Relaxed surfaces of Ta4Nb4Ru (I4/mmm)

Miller indices refer to the conventional cell with roughly a = 9.8 Å, c = 3.3 Å. A slab's termination, or an adsorbate's site, needn't be the most stable one. Unless it was free, the lattice is the bulk crystal's, which may come from another functional.

A (110) slab (8 Nb, 2 Ru and 8 Ta atoms), relaxed in RPBE:
18
Lattice="3.284 0 0 1.642 6.9987 0 0 0 26.5523" pbc="T T F"
Nb 3.284 2.355 7.494
Nb 1.642 4.644 7.494
Ta 1.642 0 7.624
Ru 0 0 9.765
Ta 1.642 2.286 9.773
Ta 3.284 4.713 9.773
Ta 1.642 0 12.064
Nb 3.284 2.32 12.105
Nb 1.642 4.678 12.105
Nb 1.642 2.32 14.447
Nb 3.284 4.678 14.447
Ta 0 0 14.488
Ru 1.642 0 16.787
Ta 3.284 2.286 16.779
Ta 1.642 4.713 16.779
Ta 0 0 18.929
Nb 1.642 2.355 19.058
Nb 3.284 4.644 19.058

A (110) slab with O added as an adsorbate (16 Nb, 1 O, 4 Ru and 16 Ta atoms), relaxed in RPBE with the first 24 atoms held:
37
Lattice="6.5679 0 0 1.642 6.9987 0 0 0 26.5523" pbc="T T F"
Nb 3.284 2.355 6.244
Nb 6.568 2.355 6.244
Nb 1.642 4.644 6.244
Nb 4.926 4.644 6.244
Ta 1.642 0 6.374
Ta 4.926 0 6.374
Ru 0 0 8.515
Ru 3.284 0 8.515
Ta 1.642 2.286 8.523
Ta 4.926 2.286 8.523
Ta 3.284 4.713 8.523
Ta 6.568 4.713 8.523
Ta 1.642 0 10.814
Ta 4.926 0 10.814
Nb 3.284 2.32 10.855
Nb 6.568 2.32 10.855
Nb 1.642 4.678 10.855
Nb 4.926 4.678 10.855
Ta 0 0 13.238
Ta 3.284 0 13.238
Nb 1.642 2.32 13.197
Nb 4.926 2.32 13.197
Nb 3.284 4.678 13.197
Nb 6.568 4.678 13.197
Ru 1.642 0 15.512
Ru 4.926 0 15.512
Ta 3.285 2.285 15.547
Ta 1.641 4.713 15.547
Ta 6.566 2.283 15.55
Ta 4.928 4.716 15.55
Ta 3.234 0.01 17.718
Ta 1.692 6.989 17.718
Nb 1.628 2.377 17.818
Nb 4.939 2.38 17.832
Nb 3.298 4.621 17.818
Nb 6.554 4.619 17.832
O 4.926 0 18.822
